Relaxed crystal structures

SrS (Fm-3m), relaxed in PBE:
{"group": "Fm-3m", "cell": {"a": 6.057}, "sites": [["Sr", "4a", 0, 0, 0], ["S", "4b", 0.5, 0.5, 0.5]]}

Sr2SiS4 (P21), relaxed in PBE:
{"group": "P2_1", "cell": {"a": 6.629, "b": 6.788, "c": 8.264, "beta": 108.01}, "sites": [["Sr", "2a", 0.7144, 0.273, 0.5471], ["Sr", "2a", 0.7686, 0.28, 0.0679], ["Si", "2a", 0.274, 0.2458, 0.7012], ["S", "2a", 0.0772, 0.2244, 0.8629], ["S", "2a", 0.1089, 0.2193, 0.4366], ["S", "2a", 0.5045, 0.0142, 0.7666], ["S", "2a", 0.4674, 0.5046, 0.7558]]}

SrBeS2 (I-42d), relaxed in PBE:
{"group": "I-42d", "cell": {"a": 6.54, "c": 7.644}, "sites": [["Be", "4a", 0, 0, 0], ["Sr", "4b", 0, 0, 0.5], ["S", "8d", 0.1511, 0.25, 0.125]]}

Sr2SiS4 (Ama2), relaxed in PBE:
{"group": "Ama2", "cell": {"a": 9.844, "b": 10.277, "c": 7.138}, "sites": [["Sr", "4a", 0, 0, 0], ["Sr", "4b", 0.25, 0.1833, 0.4452], ["Si", "4b", 0.25, 0.272, 0.9603], ["S", "8c", 0.0716, 0.2798, 0.1324], ["S", "4b", 0.25, 0.0864, 0.8204], ["S", "4b", 0.25, 0.4199, 0.7444]]}

Sr2SiS4 (I-42d), relaxed in PBE:
{"group": "I-42d", "cell": {"a": 9.828, "c": 8.628}, "sites": [["Si", "4a", 0, 0, 0], ["Sr", "8d", 0.248, 0.25, 0.125], ["S", "16e", 0.1805, 0.9577, 0.1324]]}

LiSr2AlS4 (P21), relaxed in PBE:
{"group": "P2_1", "cell": {"a": 6.948, "b": 6.977, "c": 7.91, "beta": 106.47}, "sites": [["Sr", "2a", 0.7301, 0.28, 0.5566], ["Sr", "2a", 0.7435, 0.283, 0.0608], ["Al", "2a", 0.2635, 0.2484, 0.6919], ["Li", "2a", 0.269, 0.2522, 0.1918], ["S", "2a", 0.0745, 0.2096, 0.8816], ["S", "2a", 0.0814, 0.2048, 0.4082], ["S", "2a", 0.5054, 0.0192, 0.756], ["S", "2a", 0.4644, 0.5096, 0.7451]]}

SrS3 (Aea2), relaxed in PBE:
{"group": "Aea2", "cell": {"a": 7.005, "b": 8.085, "c": 7.272}, "sites": [["Sr", "4a", 0, 0, 0], ["S", "4a", 0, 0, 0.5313], ["S", "8b", 0.1429, 0.165, 0.3572]]}
